Relaxed surfaces of LiMgPtGa (P63mc)

Miller indices refer to the conventional cell with roughly a = 4.3 Å, c = 8.1 Å. A slab's termination, or an adsorbate's site, needn't be the most stable one. Unless it was free, the lattice is the bulk crystal's, which may come from another functional.

A (0001) slab (4 Ga, 4 Li, 4 Mg and 4 Pt atoms), relaxed in RPBE with the first 8 atoms held:
16
Lattice="4.4033 0 0 -2.2017 3.8134 0 0 0 29.6363" pbc="T T F"
Mg 2.202 1.271 6.03
Pt 0 2.542 7.281
Ga 0 0 7.541
Li 2.202 1.271 8.746
Mg 0 2.542 10.084
Pt 2.202 1.271 11.502
Ga 0 0 11.707
Li 0 2.542 12.878
Mg 2.202 1.271 14.276
Pt 0 2.542 15.721
Ga 0 0 15.922
Li 2.202 1.271 17.115
Mg 0 2.542 18.476
Pt 2.202 1.271 19.874
Ga 0 0 20.084
Li 0 2.542 21.264

A (0001) slab with H added as an adsorbate (12 Ga, 1 H, 12 Li, 12 Mg and 12 Pt atoms), relaxed in RPBE with the first 24 atoms held:
49
Lattice="0 7.6268 0 -6.605 3.8134 0 0 0 29.6363" pbc="T T F"
Li -4.403 2.542 5.927
Li 0 2.542 5.927
Li -2.202 6.356 5.927
Ga 0 0 7.108
Ga -2.202 3.813 7.108
Ga -4.403 7.627 7.108
Pt -2.202 1.271 7.317
Pt -4.403 5.085 7.317
Pt 0 5.085 7.317
Mg -4.403 2.542 8.71
Mg 0 2.542 8.71
Mg -2.202 6.356 8.71
Li -2.202 1.271 10.084
Li -4.403 5.085 10.084
Li 0 5.085 10.084
Ga 0 0 11.255
Ga -2.202 3.813 11.255
Ga -4.403 7.627 11.255
Pt -4.403 2.542 11.46
Pt 0 2.542 11.46
Pt -2.202 6.356 11.46
Mg -2.202 1.271 12.878
Mg -4.403 5.085 12.878
Mg 0 5.085 12.878
Li -4.399 2.545 14.28
Li -0.004 2.545 14.285
Li -2.201 6.351 14.28
Ga -2.202 3.814 15.487
Ga -4.401 7.626 15.454
Ga -6.603 11.438 15.454
Pt -2.198 1.272 15.657
Pt -4.405 5.086 15.658
Pt -6.604 8.894 15.657
Mg -6.59 6.347 17.141
Mg -2.199 6.371 17.125
Mg -4.416 10.159 17.125
Li -2.182 1.306 18.427
Li -4.392 5.078 18.427
Li -0.02 5.051 18.427
Ga -4.396 7.64 19.544
Ga -0.007 7.614 19.544
Ga -2.212 3.819 19.617
Pt -4.409 2.548 19.903
Pt -2.209 6.358 19.903
Pt -0.002 2.544 20.05
Mg -4.377 5.069 21.144
Mg -2.258 8.86 21.137
Mg -6.6 8.966 21.137
H -6.405 6.24 21.712

A (0001) slab with H added as an adsorbate (12 Ga, 1 H, 12 Li, 12 Mg and 12 Pt atoms), relaxed in RPBE with the first 24 atoms held:
49
Lattice="0 7.6268 0 -6.605 3.8134 0 0 0 29.6363" pbc="T T F"
Mg -2.202 1.271 6.03
Mg -4.403 5.085 6.03
Mg 0 5.085 6.03
Pt -4.403 2.542 7.281
Pt 0 2.542 7.281
Pt -2.202 6.356 7.281
Ga 0 0 7.541
Ga -2.202 3.813 7.541
Ga -4.403 7.627 7.541
Li -2.202 1.271 8.746
Li -4.403 5.085 8.746
Li 0 5.085 8.746
Mg -4.403 2.542 10.084
Mg 0 2.542 10.084
Mg -2.202 6.356 10.084
Pt -2.202 1.271 11.502
Pt -4.403 5.085 11.502
Pt 0 5.085 11.502
Ga 0 0 11.707
Ga -2.202 3.813 11.707
Ga -4.403 7.627 11.707
Li -4.403 2.542 12.878
Li 0 2.542 12.878
Li -2.202 6.356 12.878
Mg -2.202 1.271 14.274
Mg -4.403 5.085 14.284
Mg 0 5.085 14.274
Pt -4.403 2.549 15.706
Pt -6.599 6.352 15.706
Pt -2.207 6.352 15.706
Ga -2.198 3.811 15.933
Ga -4.403 7.631 15.933
Ga -0.004 7.625 15.933
Li -2.202 1.271 17.116
Li -4.403 5.085 17.129
Li 0 5.085 17.116
Mg -4.403 2.593 18.463
Mg -6.561 6.33 18.463
Mg -2.246 6.33 18.463
Pt -2.202 1.271 19.825
Pt 0 5.085 19.825
Ga -2.171 3.796 19.994
Ga -0.031 7.609 19.994
Ga -4.403 7.662 19.994
Pt -4.403 5.085 20.078
Li -4.403 2.604 21.291
Li -6.552 6.325 21.291
Li -2.255 6.325 21.291
H -4.403 5.085 21.751

A (0001) slab with CH3 added as an adsorbate (1 C, 12 Ga, 3 H, 12 Li, 12 Mg and 12 Pt atoms), relaxed in RPBE with the first 24 atoms held:
52
Lattice="0 7.6268 0 -6.605 3.8134 0 0 0 29.6363" pbc="T T F"
Li -4.403 2.542 5.927
Li 0 2.542 5.927
Li -2.202 6.356 5.927
Ga 0 0 7.108
Ga -2.202 3.813 7.108
Ga -4.403 7.627 7.108
Pt -2.202 1.271 7.317
Pt -4.403 5.085 7.317
Pt 0 5.085 7.317
Mg -4.403 2.542 8.71
Mg 0 2.542 8.71
Mg -2.202 6.356 8.71
Li -2.202 1.271 10.084
Li -4.403 5.085 10.084
Li 0 5.085 10.084
Ga 0 0 11.255
Ga -2.202 3.813 11.255
Ga -4.403 7.627 11.255
Pt -4.403 2.542 11.46
Pt 0 2.542 11.46
Pt -2.202 6.356 11.46
Mg -2.202 1.271 12.878
Mg -4.403 5.085 12.878
Mg 0 5.085 12.878
Li -4.403 2.546 14.271
Li -6.603 6.354 14.27
Li -2.204 6.354 14.27
Ga -2.199 3.812 15.447
Ga -4.403 7.63 15.444
Ga -0.003 7.625 15.448
Pt -2.202 1.271 15.648
Pt 0 5.085 15.648
Pt -4.403 5.085 15.679
Mg -4.403 2.574 17.098
Mg -6.576 6.341 17.097
Mg -2.232 6.34 17.096
Li -2.199 1.272 18.394
Li -0.002 5.087 18.394
Li -4.404 5.083 18.573
Ga -6.588 3.824 19.616
Ga -2.218 3.824 19.613
Ga -4.403 7.609 19.606
Pt -0.013 2.551 19.841
Pt -2.188 6.365 19.84
Pt -4.403 10.155 19.843
Mg -2.203 1.272 21.106
Mg -6.603 8.897 21.106
Mg -4.402 5.09 21.49
C -4.394 5.111 23.632
H -5.281 4.604 24.046
H -3.505 4.601 24.039
H -4.39 6.141 24.026

A (0001) slab with CH3 added as an adsorbate (1 C, 12 Ga, 3 H, 12 Li, 12 Mg and 12 Pt atoms), relaxed in RPBE with the first 24 atoms held:
52
Lattice="0 7.6268 0 -6.605 3.8134 0 0 0 29.6363" pbc="T T F"
Mg -2.202 1.271 6.03
Mg -4.403 5.085 6.03
Mg 0 5.085 6.03
Pt -4.403 2.542 7.281
Pt 0 2.542 7.281
Pt -2.202 6.356 7.281
Ga 0 0 7.541
Ga -2.202 3.813 7.541
Ga -4.403 7.627 7.541
Li -2.202 1.271 8.746
Li -4.403 5.085 8.746
Li 0 5.085 8.746
Mg -4.403 2.542 10.084
Mg 0 2.542 10.084
Mg -2.202 6.356 10.084
Pt -2.202 1.271 11.502
Pt -4.403 5.085 11.502
Pt 0 5.085 11.502
Ga 0 0 11.707
Ga -2.202 3.813 11.707
Ga -4.403 7.627 11.707
Li -4.403 2.542 12.878
Li 0 2.542 12.878
Li -2.202 6.356 12.878
Mg -4.427 5.071 14.272
Mg 0 5.113 14.269
Mg -2.178 8.883 14.27
Pt -4.415 2.55 15.71
Pt 0 2.528 15.711
Pt -2.189 6.363 15.71
Ga -2.201 3.814 15.837
Ga -4.403 7.627 15.84
Ga 0 0 16.004
Li -2.293 1.323 17.087
Li -0.002 4.982 17.081
Li -4.308 5.138 17.093
Mg -4.538 2.621 18.456
Mg -6.603 6.199 18.453
Mg -2.07 6.435 18.46
Pt -2.208 1.286 19.794
Pt -4.411 5.085 19.821
Pt -6.6 8.871 19.77
Ga -2.214 3.825 19.928
Ga -4.389 7.621 19.935
Ga -0.01 7.616 20.442
Li -0.004 2.644 21.227
Li -4.344 10.133 21.243
Li -2.227 6.335 21.264
C -0.101 7.485 22.597
H -0.985 6.955 23.004
H -5.835 10.773 23.03
H -0.119 0.86 23.061
